Relaxed structures from a DFT study of the Se vacancy at the coherent twin boundary on (111) in ZnSe (F-43m)

They can include metastable forms and reference structures, such as a clean host or a free molecule. Learned potentials proposed many of the starting structures, and made any amorphous part.

A guest at one site (Se119Zn120), relaxed in r2SCAN:
239
Lattice="12.0207 -6.9402 0 0 13.8803 0 0 0 32.7394" pbc="T T T"
Zn 12.003 -6.931 0.012
Zn 10 -3.46 -0.002
Zn 3.979 0.016 0.029
Zn 1.987 3.48 0.012
Zn 5.972 3.474 0.033
Zn 1.981 10.442 0.033
Se 5.984 -3.453 2.446
Se 9.998 -3.459 2.45
Se 7.986 0.014 2.446
Se 11.998 0.02 2.444
Se 9.984 3.48 2.447
Se 7.986 6.95 2.444
Se 3.982 6.964 2.447
Se 11.997 -6.925 2.466
Se 3.971 0.021 2.489
Se 1.979 3.483 2.466
Se 5.942 3.464 2.495
Se 1.975 10.473 2.495
Zn 7.99 -4.613 3.255
Zn 12.001 -4.615 3.298
Zn 5.984 -1.141 3.269
Zn 9.993 -1.143 3.255
Zn 7.976 2.329 3.263
Zn 11.998 2.333 3.26
Zn 1.98 5.802 3.263
Zn 5.982 5.794 3.26
Zn 9.99 5.795 3.263
Zn 3.975 9.278 3.263
Zn 1.97 -1.089 3.386
Zn 3.932 2.31 3.386
Se 12.003 -4.616 5.736
Se 5.979 -1.139 5.724
Se 9.991 -1.135 5.706
Se 7.97 2.325 5.719
Se 11.995 2.33 5.716
Se 1.986 5.799 5.712
Se 5.983 5.798 5.715
Se 9.995 5.791 5.712
Se 3.975 9.286 5.72
Se 7.983 9.265 5.706
Se 1.962 -0.989 5.86
Se 3.842 2.266 5.86
Zn 9.995 -5.764 6.53
Zn 3.934 -2.266 6.495
Zn 7.993 -2.301 6.517
Zn 11.992 -2.303 6.529
Zn 5.933 1.196 6.496
Zn 9.985 1.171 6.524
Zn 3.99 4.605 6.494
Zn 7.993 4.643 6.523
Zn 1.98 8.107 6.523
Zn 5.982 8.118 6.524
Zn 0.011 11.594 6.494
Zn 1.795 1.28 7.225
Se 10.116 -5.77 8.976
Se 4.032 -2.307 8.98
Se 8.027 -2.321 8.982
Se 6.016 1.132 8.981
Se 10.023 1.118 8.988
Se 0.037 4.537 8.975
Se 8.012 4.616 8.99
Se 11.968 4.61 8.978
Se 3.996 4.682 8.978
Se 2.012 8.105 8.991
Se 6.048 8.111 8.988
Zn 0.534 2.008 9.312
Zn 8.1 -4.643 9.787
Zn 6.044 -1.177 9.839
Zn 10.073 -1.223 9.787
Zn 8.044 2.301 9.809
Zn 12.01 2.285 9.809
Zn 1.942 5.787 9.804
Zn 6.03 5.807 9.808
Zn 9.985 5.835 9.804
Zn 4.033 9.234 9.809
Zn 4.299 2.512 9.909
Zn 1.979 12.372 9.91
Se 0.096 2.258 12.007
Se 8.062 -4.648 12.243
Se 10.059 -1.188 12.243
Se 2.021 -1.154 12.276
Se 6.054 -1.183 12.275
Se 4.013 2.295 12.275
Se 8.036 2.293 12.261
Se 2.019 5.771 12.258
Se 6.027 5.771 12.262
Se 10.036 5.775 12.258
Se 0.018 9.244 12.263
Se 4.035 9.244 12.262
Zn 12.019 -6.879 13.04
Zn 10.142 -3.543 12.965
Zn 1.949 3.44 13.041
Zn 4.061 -0.033 13.075
Zn 8.07 -0.025 13.078
Zn 6.043 3.461 13.088
Zn 10.036 3.467 13.078
Zn 0.022 6.925 13.079
Zn 4.019 6.924 13.078
Zn 8.037 6.928 13.078
Zn 2.027 10.386 13.089
Zn 6.06 10.373 13.078
Se 6.039 -3.487 15.529
Se 10.065 -3.498 15.454
Se 0.019 -0.003 15.499
Se 4.025 -0.011 15.524
Se 8.042 -0.017 15.529
Se 2.016 3.454 15.5
Se 6.027 3.455 15.534
Se 10.033 3.461 15.531
Se 0.017 6.929 15.532
Se 4.022 6.93 15.531
Se 8.032 6.93 15.532
Se 2.024 10.403 15.535
Zn 10.041 -5.786 16.335
Zn 4.036 -2.326 16.348
Zn 8.067 -2.344 16.316
Zn 2.014 1.15 16.339
Zn 6.035 1.137 16.348
Zn 0.014 4.606 16.336
Zn 4.013 4.613 16.338
Zn 0.015 11.568 16.338
Zn 10.039 1.148 16.354
Zn 8.031 4.619 16.353
Zn 2.018 8.085 16.353
Zn 6.028 8.082 16.354
Se 10.031 -5.789 18.791
Se 4.022 -2.321 18.801
Se 8.037 -2.327 18.779
Se 2.015 1.149 18.794
Se 6.024 1.146 18.801
Se 10.03 1.15 18.807
Se 0.011 4.617 18.792
Se 4.015 4.616 18.794
Se 8.024 4.62 18.806
Se 2.014 8.091 18.806
Se 6.022 8.089 18.807
Se 0.012 11.565 18.794
Zn 8.029 -4.634 19.62
Zn 2.016 -1.162 19.62
Zn 6.034 -1.171 19.614
Zn 10.03 -1.167 19.62
Zn 0.012 2.306 19.62
Zn 4.018 2.304 19.62
Zn 8.025 2.306 19.626
Zn 2.012 5.774 19.62
Zn 6.016 5.774 19.623
Zn 10.029 5.78 19.62
Zn 4.018 9.247 19.626
Zn 0.011 9.252 19.623
Se 8.019 -4.63 22.074
Se 2.008 -1.159 22.075
Se 6.018 -1.162 22.07
Se 10.022 -1.16 22.074
Se 0.005 2.31 22.074
Se 4.01 2.31 22.075
Se 8.017 2.31 22.079
Se 2.007 5.78 22.075
Se 6.012 5.78 22.077
Se 10.021 5.782 22.075
Se 0.003 9.253 22.077
Se 4.011 9.252 22.079
Zn 6.015 -3.472 22.905
Zn 10.022 -3.473 22.903
Zn 0.003 -0.002 22.905
Zn 4.013 -0.004 22.901
Zn 8.018 -0.004 22.905
Zn 2.007 3.468 22.905
Zn 6.012 3.467 22.906
Zn 10.019 3.469 22.906
Zn 0.003 6.939 22.903
Zn 4.008 6.938 22.906
Zn 8.016 6.937 22.903
Zn 2.007 10.41 22.906
Se 6.007 -3.467 25.365
Se 10.014 -3.469 25.363
Se 4.003 0.002 25.362
Se 8.009 0.001 25.365
Se 12.017 0.003 25.363
Se 1.999 3.474 25.366
Se 6.004 3.472 25.365
Se 10.011 3.472 25.366
Se 4.002 6.944 25.366
Se 8.009 6.941 25.363
Se 12.015 6.941 25.366
Se 1.999 10.414 25.365
Zn 8.01 -4.625 26.187
Zn 12.017 -4.625 26.19
Zn 1.999 -1.153 26.19
Zn 6.004 -1.154 26.192
Zn 10.013 -1.155 26.187
Zn 4.001 2.315 26.19
Zn 8.007 2.315 26.19
Zn 12.016 2.317 26.189
Zn 1.999 5.788 26.193
Zn 6.005 5.786 26.189
Zn 10.011 5.785 26.193
Zn 4.002 9.258 26.19
Se 8.004 -4.621 28.64
Se 12.009 -4.62 28.643
Se 10.007 -1.151 28.64
Se 1.989 -1.148 28.645
Se 5.996 -1.149 28.646
Se 3.993 2.321 28.644
Se 7.997 2.318 28.644
Se 12.008 2.322 28.642
Se 1.992 5.796 28.648
Se 5.997 5.79 28.642
Se 10 5.787 28.648
Se 3.994 9.266 28.644
Zn 10.006 -5.778 29.466
Zn 3.991 -2.302 29.473
Zn 8.002 -2.306 29.46
Zn 12.01 -2.306 29.466
Zn 1.99 1.164 29.47
Zn 5.993 1.165 29.473
Zn 10.003 1.163 29.46
Zn 3.993 4.635 29.468
Zn 7.994 4.63 29.473
Zn 12.007 4.634 29.468
Zn 1.991 8.112 29.473
Zn 5.998 8.106 29.46
Se 3.984 -2.294 31.929
Se 7.997 -2.304 31.913
Se 12.006 -2.303 31.919
Se 1.983 1.169 31.925
Se 5.982 1.167 31.929
Se 9.996 1.166 31.912
Se 3.985 4.64 31.923
Se 7.978 4.628 31.929
Se 11.998 4.639 31.923
Se 1.984 8.127 31.929
Se 5.992 8.111 31.912
Se 10.001 8.104 31.919
Zn 5.99 -3.456 32.733
Zn 7.991 0.01 32.733
Zn 12.003 0.014 32.731
Zn 9.991 3.479 32.734
Zn 7.993 6.948 32.731
Zn 3.986 6.958 32.734

A guest at one site (Se119Zn120), relaxed in r2SCAN:
239
Lattice="12.0207 -6.9402 0 0 13.8803 0 0 0 32.7394" pbc="T T T"
Zn 10.03 -3.504 0.004
Zn 4.007 -0.006 0.045
Zn 8.02 -0.031 0.01
Zn 10.005 3.436 0.004
Zn 0.007 6.902 0
Zn 8.008 6.902 0
Zn 12.015 6.909 0.01
Zn 2.05 3.409 0.112
Zn 5.964 3.409 0.112
Se 4.007 6.912 2.439
Se 1.994 10.365 2.442
Se 6.021 10.365 2.442
Se 10.036 -3.507 2.457
Se 4.007 -0.008 2.506
Se 8.01 -0.021 2.457
Se 9.999 3.433 2.458
Se 0.014 6.896 2.455
Se 8.001 6.896 2.455
Se 0.004 13.859 2.457
Se 2.126 3.361 2.594
Se 5.889 3.361 2.594
Zn 10.011 -1.185 3.25
Zn 2.023 5.714 3.227
Zn 5.991 5.714 3.227
Zn 10.025 5.755 3.25
Zn 6.002 -1.206 3.251
Zn 0.03 2.307 3.287
Zn 7.985 2.307 3.288
Zn 12.01 2.277 3.264
Zn 4.007 9.226 3.252
Zn 8.025 9.217 3.264
Zn 2.012 12.675 3.251
Zn 4.007 2.106 3.879
Se 8.078 -4.597 5.718
Se 2.033 -1.124 5.693
Se 5.981 -1.123 5.693
Se 10.029 -1.149 5.705
Se 0.184 2.281 5.729
Se 7.831 2.281 5.729
Se 11.957 2.342 5.718
Se 1.969 5.814 5.7
Se 6.046 5.814 5.7
Se 10.006 5.791 5.705
Se 4.007 9.231 5.706
Zn 2.532 1.281 6.242
Zn 5.481 1.282 6.241
Zn 10.123 -5.768 6.52
Zn 12.012 -2.355 6.533
Zn 8.005 -2.26 6.522
Zn 9.911 1.172 6.519
Zn 8.023 4.585 6.533
Zn 1.951 8.15 6.529
Zn 6.063 8.15 6.529
Zn 0.01 11.62 6.522
Zn 4.007 11.553 6.484
Zn 4.007 5.128 6.714
Se 2.074 1.208 8.804
Se 5.94 1.208 8.804
Se 10.044 -5.751 8.978
Se 4.007 -2.3 8.952
Se 8.002 -2.271 8.979
Se 12.018 -2.285 8.987
Se 9.991 1.189 8.978
Se 4.007 4.657 9.045
Se 8.017 4.655 8.987
Se 1.992 8.131 8.987
Se 6.022 8.131 8.987
Se 0.012 11.609 8.979
Zn 2.031 -1.079 9.732
Zn 5.983 -1.079 9.732
Zn 0.071 2.32 9.737
Zn 7.943 2.319 9.737
Zn 8.035 -4.587 9.794
Zn 10.007 -1.125 9.799
Zn 4.007 2.273 9.815
Zn 12 2.354 9.794
Zn 1.977 5.828 9.826
Zn 6.037 5.828 9.826
Zn 10.027 5.815 9.799
Zn 4.007 9.285 9.802
Se 8.022 -4.598 12.248
Se 2.009 -1.117 12.205
Se 6.005 -1.117 12.205
Se 0.022 2.326 12.209
Se 7.992 2.326 12.209
Se 12.013 2.342 12.248
Se 10.018 -1.132 12.252
Se 4.007 2.342 12.252
Se 2 5.813 12.271
Se 6.014 5.813 12.271
Se 10.017 5.808 12.252
Se 4.007 9.283 12.252
Zn 6.015 -3.427 13.049
Zn 1.999 10.453 13.049
Zn 10.04 -3.454 13.05
Zn 0.01 0.022 13.058
Zn 4.007 0.02 13.062
Zn 8.004 0.022 13.058
Zn 12.013 0.032 13.079
Zn 1.997 3.49 13.071
Zn 6.017 3.49 13.071
Zn 9.994 3.486 13.05
Zn 4.007 6.973 13.082
Zn 8.022 6.972 13.079
Se 10.026 -3.457 15.512
Se 6.012 -3.448 15.51
Se 0.003 0.015 15.515
Se 4.007 0.015 15.518
Se 8.011 0.015 15.515
Se 12.018 0.019 15.532
Se 2.004 3.485 15.526
Se 6.01 3.485 15.526
Se 10.008 3.483 15.512
Se 4.007 6.96 15.534
Se 8.016 6.959 15.532
Se 2.002 10.432 15.51
Zn 10.024 -5.767 16.346
Zn 4.007 -2.299 16.342
Zn 8.019 -2.301 16.336
Zn 2.004 1.169 16.345
Zn 6.01 1.169 16.345
Zn 10.01 1.173 16.346
Zn 0 4.642 16.349
Zn 4.007 4.642 16.348
Zn 8.013 4.642 16.349
Zn 12.015 4.639 16.336
Zn 2.001 8.121 16.346
Zn 6.012 8.121 16.346
Se 10.02 -5.776 18.802
Se 4.007 -2.307 18.799
Se 8.016 -2.308 18.795
Se 2.004 1.162 18.802
Se 6.01 1.162 18.802
Se 10.014 1.164 18.802
Se 0 4.633 18.805
Se 4.007 4.633 18.804
Se 8.013 4.633 18.805
Se 12.019 4.632 18.795
Se 2.002 8.107 18.803
Se 6.011 8.107 18.803
Zn 8.016 -4.62 19.625
Zn 2.002 -1.153 19.623
Zn 6.012 -1.153 19.623
Zn 10.016 -1.151 19.625
Zn 0.002 2.319 19.628
Zn 4.007 2.318 19.626
Zn 8.012 2.319 19.628
Zn 12.018 2.32 19.625
Zn 2.003 5.791 19.626
Zn 6.01 5.791 19.626
Zn 10.018 5.789 19.625
Zn 4.007 9.26 19.627
Se 6.012 -1.159 22.08
Se 10.017 -1.16 22.082
Se 0.001 2.309 22.084
Se 4.007 2.309 22.083
Se 8.012 2.309 22.084
Se 12.019 2.31 22.082
Se 2.004 5.78 22.082
Se 6.009 5.78 22.082
Se 10.017 5.78 22.082
Se 4.007 9.25 22.083
Se 8.015 9.25 22.082
Se 2.002 12.721 22.08
Zn 10.019 -3.474 22.91
Zn 4.007 -0.005 22.91
Zn 8.015 -0.005 22.916
Zn 2.004 3.466 22.912
Zn 6.01 3.466 22.912
Zn 10.015 3.466 22.91
Zn 0 6.935 22.91
Zn 4.007 6.936 22.914
Zn 8.013 6.935 22.91
Zn 2.003 10.407 22.909
Zn 6.011 10.407 22.909
Zn -0.001 13.875 22.916
Se 10.02 -3.484 25.372
Se 4.007 -0.014 25.373
Se 8.019 -0.015 25.379
Se 2.004 3.455 25.374
Se 6.01 3.455 25.374
Se 10.015 3.456 25.372
Se 0.003 6.926 25.373
Se 4.007 6.928 25.376
Se 8.011 6.926 25.373
Se 12.016 6.925 25.379
Se 2.003 10.4 25.37
Se 6.011 10.4 25.37
Zn 6.011 -1.169 26.201
Zn 10.025 -1.174 26.205
Zn 0.001 2.299 26.202
Zn 4.007 2.298 26.201
Zn 8.013 2.299 26.202
Zn 2.005 5.767 26.202
Zn 6.009 5.767 26.202
Zn 10.01 5.766 26.205
Zn 0 9.24 26.192
Zn 4.007 9.244 26.195
Zn 8.014 9.24 26.192
Zn 2.003 12.712 26.201
Se 0 9.233 28.645
Se 4.007 9.241 28.65
Se 8.014 9.233 28.645
Se 6.013 -1.175 28.657
Se 10.035 -1.188 28.663
Se 0.001 2.288 28.658
Se 4.007 2.289 28.657
Se 8.014 2.288 28.658
Se 2.008 5.756 28.659
Se 6.006 5.756 28.659
Se 10 5.752 28.663
Se 2.001 12.705 28.657
Zn 8.02 -2.335 29.47
Zn 2.004 1.137 29.487
Zn 6.01 1.137 29.487
Zn 10.021 1.13 29.47
Zn 0.018 4.593 29.506
Zn 4.007 4.596 29.492
Zn 7.996 4.593 29.506
Zn 12.015 4.605 29.47
Zn 2.005 8.075 29.46
Zn 6.009 8.075 29.46
Zn 10.014 8.07 29.47
Zn 4.007 11.554 29.484
Se 8.026 -2.344 31.924
Se 2.004 1.128 31.945
Se 6.011 1.128 31.945
Se 10.024 1.121 31.923
Se 12.009 4.596 31.924
Se 2.003 8.069 31.913
Se 6.011 8.069 31.913
Se 10.011 8.062 31.923
Se 4.007 11.556 31.942
Se 0.043 4.572 31.971
Se 4.007 4.588 31.953
Se 7.971 4.572 31.971
Zn 4.007 6.914 32.727
Zn 2 10.382 32.729
Zn 6.015 10.382 32.729

A guest at one site (Se119Zn120), relaxed in r2SCAN:
239
Lattice="12.0207 -6.9402 0 0 13.8803 0 0 0 32.7394" pbc="T T T"
Zn 10.007 -3.48 0
Zn 3.995 -0.007 0.002
Zn 8.002 -0.007 0.003
Zn 12.013 -0.011 0.005
Zn 1.992 3.463 0.002
Zn 5.999 3.463 0.004
Zn 10.001 3.459 0.006
Zn 3.995 6.932 0.003
Zn 7.996 6.931 0.006
Zn 12.008 6.932 -0.002
Zn 1.99 10.405 0
Zn 5.998 10.408 0.005
Se 10.001 -3.486 2.456
Se 3.988 -0.01 2.459
Se 7.996 -0.012 2.461
Se 12.013 -0.019 2.463
Se 9.989 3.45 2.464
Se 1.986 3.458 2.459
Se 5.991 3.458 2.462
Se 3.988 6.93 2.461
Se 7.983 6.925 2.464
Se 12 6.927 2.453
Se 1.982 10.403 2.456
Se 5.99 10.412 2.463
Zn 12.005 -4.643 3.284
Zn 5.991 -1.154 3.3
Zn 10.002 -1.171 3.275
Zn 3.988 2.302 3.28
Zn 7.983 2.293 3.301
Zn 12.001 2.298 3.272
Zn 1.996 5.764 3.3
Zn 5.978 5.766 3.301
Zn 9.994 5.769 3.267
Zn 3.987 9.246 3.275
Zn 7.991 9.243 3.272
Zn 1.982 12.717 3.284
Se 12.004 -4.646 5.74
Se 9.995 -1.175 5.728
Se 3.977 2.295 5.737
Se 11.997 2.291 5.726
Se 9.989 5.767 5.72
Se 3.981 9.243 5.728
Se 7.983 9.243 5.726
Se 1.978 12.718 5.74
Se 5.982 -1.141 5.76
Se 7.961 2.284 5.763
Se 2.003 5.75 5.76
Se 5.959 5.751 5.763
Zn 9.988 1.141 6.549
Zn 7.987 4.611 6.544
Zn 11.995 4.608 6.54
Zn 5.982 8.078 6.549
Zn 9.988 8.083 6.54
Zn 7.983 -2.32 6.552
Zn 11.999 -2.328 6.56
Zn 1.992 1.15 6.59
Zn 1.983 8.073 6.552
Zn 3.984 11.555 6.56
Zn 5.94 1.163 6.657
Zn 3.978 4.562 6.657
Se 7.977 -2.314 9.011
Se 12.008 -2.331 9.014
Se 9.976 1.141 9.009
Se 7.992 4.614 9.003
Se 11.987 4.598 8.998
Se 1.984 8.065 9.011
Se 5.976 8.068 9.009
Se 9.976 8.082 8.998
Se 3.985 11.564 9.014
Se 1.997 1.152 9.056
Se 5.861 1.209 9.143
Se 3.977 4.471 9.143
Zn 11.985 -4.661 9.813
Zn 10.001 -1.181 9.811
Zn 5.992 -1.134 9.841
Zn 7.951 2.295 9.784
Zn 11.996 2.286 9.817
Zn 5.963 5.738 9.784
Zn 2.015 5.756 9.841
Zn 9.997 5.771 9.817
Zn 7.978 9.246 9.817
Zn 3.978 9.251 9.811
Zn 1.956 12.709 9.813
Zn 3.833 2.212 10.417
Se 8.01 -4.56 12.27
Se 2.018 -1.107 12.255
Se 10.023 -1.148 12.265
Se 5.89 -1.013 12.282
Se 0.052 2.3 12.255
Se 8.063 2.292 12.256
Se 2.068 5.606 12.282
Se 6.016 5.836 12.256
Se 10.003 5.775 12.271
Se 0.056 9.216 12.27
Se 4.018 9.254 12.265
Zn 3.855 0.532 12.788
Zn 2.389 3.071 12.788
Zn 10.072 -3.461 13.071
Zn 5.978 -3.368 13.065
Zn 7.983 -0.04 13.083
Zn 10.09 3.453 13.081
Zn 0.073 6.86 13.065
Zn 3.957 6.933 13.083
Zn 12.012 6.935 13.06
Zn 8.036 7.011 13.081
Zn 2.039 10.452 13.071
Zn 6.445 3.721 13.246
Se 4.016 0.095 15.343
Se 2.09 3.429 15.343
Se 10.057 -3.467 15.522
Se 6.03 -3.431 15.517
Se 0.027 0.015 15.523
Se 8.04 0.005 15.531
Se 10.047 3.474 15.534
Se 0.044 6.937 15.517
Se 4.024 6.96 15.531
Se 8.032 6.963 15.534
Se 2.026 10.442 15.522
Se 6.036 3.485 15.573
Zn 10.053 -5.776 16.348
Zn 8.052 -2.309 16.343
Zn 4.026 -2.214 16.254
Zn 6.005 1.123 16.315
Zn 2.054 1.185 16.317
Zn 10.055 1.15 16.338
Zn 0.096 4.593 16.254
Zn 3.975 4.638 16.315
Zn 2.026 8.127 16.343
Zn 6.024 8.132 16.338
Zn 0.025 11.593 16.348
Zn 8.065 4.656 16.374
Se 4.027 -2.271 18.735
Se 0.047 4.623 18.735
Se 10.037 -5.773 18.802
Se 8.039 -2.307 18.796
Se 2.026 1.169 18.771
Se 6.023 1.165 18.772
Se 10.043 1.158 18.792
Se 4.021 4.633 18.772
Se 8.035 4.639 18.814
Se 2.022 8.115 18.796
Se 6.025 8.117 18.792
Se 0.019 11.579 18.802
Zn 8.033 -4.618 19.619
Zn 10.063 -1.166 19.588
Zn 2.029 -1.14 19.602
Zn 6.028 -1.146 19.603
Zn 0.027 2.327 19.602
Zn 4.022 2.322 19.606
Zn 8.032 2.31 19.604
Zn 2.022 5.793 19.603
Zn 6.017 5.8 19.604
Zn 10.043 5.798 19.628
Zn 0.018 9.265 19.619
Zn 4.022 9.297 19.588
Se 8.026 -4.621 22.073
Se 6.023 -1.15 22.059
Se 10.039 -1.157 22.05
Se 2.019 -1.147 22.06
Se 0.017 2.321 22.06
Se 4.02 2.32 22.062
Se 8.025 2.316 22.062
Se 2.016 5.79 22.059
Se 6.019 5.791 22.062
Se 10.03 5.79 22.079
Se 0.012 9.26 22.073
Se 4.018 9.272 22.05
Zn 6.02 -3.462 22.893
Zn 10.033 -3.465 22.893
Zn 0.016 0.009 22.894
Zn 4.021 0.007 22.892
Zn 8.032 -0.001 22.883
Zn 2.017 3.478 22.892
Zn 6.022 3.476 22.892
Zn 10.026 3.473 22.897
Zn 0.012 6.943 22.893
Zn 8.021 6.946 22.897
Zn 4.016 6.956 22.883
Zn 2.016 10.421 22.893
Se 8.021 0 25.348
Se 4.011 6.945 25.348
Se 6.014 -3.467 25.355
Se 10.023 -3.469 25.355
Se 0.006 0.003 25.356
Se 4.012 0.002 25.355
Se 2.009 3.473 25.355
Se 6.015 3.472 25.354
Se 10.02 3.471 25.358
Se 0.005 6.941 25.355
Se 8.016 6.942 25.358
Se 2.008 10.413 25.355
Zn 8.017 -4.624 26.181
Zn 2.008 -1.154 26.182
Zn 6.016 -1.154 26.179
Zn 10.021 -1.156 26.181
Zn 0.005 2.316 26.182
Zn 4.012 2.316 26.18
Zn 8.017 2.312 26.18
Zn 2.009 5.787 26.179
Zn 6.011 5.786 26.18
Zn 10.021 5.785 26.181
Zn 0.004 9.255 26.181
Zn 4.01 9.256 26.181
Se 12.016 -4.63 28.638
Se 6.008 -1.159 28.636
Se 10.014 -1.159 28.637
Se 4.004 2.311 28.637
Se 8.01 2.309 28.637
Se 12.017 2.31 28.637
Se 2.001 5.781 28.636
Se 6.006 5.782 28.637
Se 10.013 5.781 28.637
Se 4.003 9.251 28.637
Se 8.01 9.252 28.637
Se 1.999 12.721 28.638
Zn 8.01 -2.316 29.461
Zn 12.017 -2.316 29.459
Zn 2 1.154 29.461
Zn 6.006 1.154 29.462
Zn 10.014 1.153 29.463
Zn 4.003 4.624 29.462
Zn 8.009 4.623 29.459
Zn 12.015 4.623 29.461
Zn 2 8.094 29.461
Zn 6.006 8.095 29.463
Zn 10.011 8.093 29.461
Zn 4.003 11.565 29.459
Se 8.003 -2.32 31.918
Se 12.01 -2.322 31.916
Se 1.992 1.15 31.917
Se 10.008 1.146 31.92
Se 5.999 1.15 31.919
Se 3.996 4.619 31.919
Se 8.001 4.619 31.917
Se 12.005 4.617 31.918
Se 1.993 8.09 31.918
Se 5.997 8.094 31.92
Se 10.002 8.087 31.918
Se 3.995 11.561 31.916
